Relaxed crystal structures

Rb2KZn2F7 (I4/mmm), relaxed in r2SCAN:
{"group": "I4/mmm", "cell": {"a": 4.093, "c": 21.748}, "sites": [["Rb", "4e", 0, 0, 0.184], ["K", "2a", 0, 0, 0], ["Zn", "4e", 0, 0, 0.4072], ["F", "2b", 0, 0, 0.5], ["F", "4e", 0, 0, 0.3146], ["F", "8g", 0, 0.5, 0.091]]}
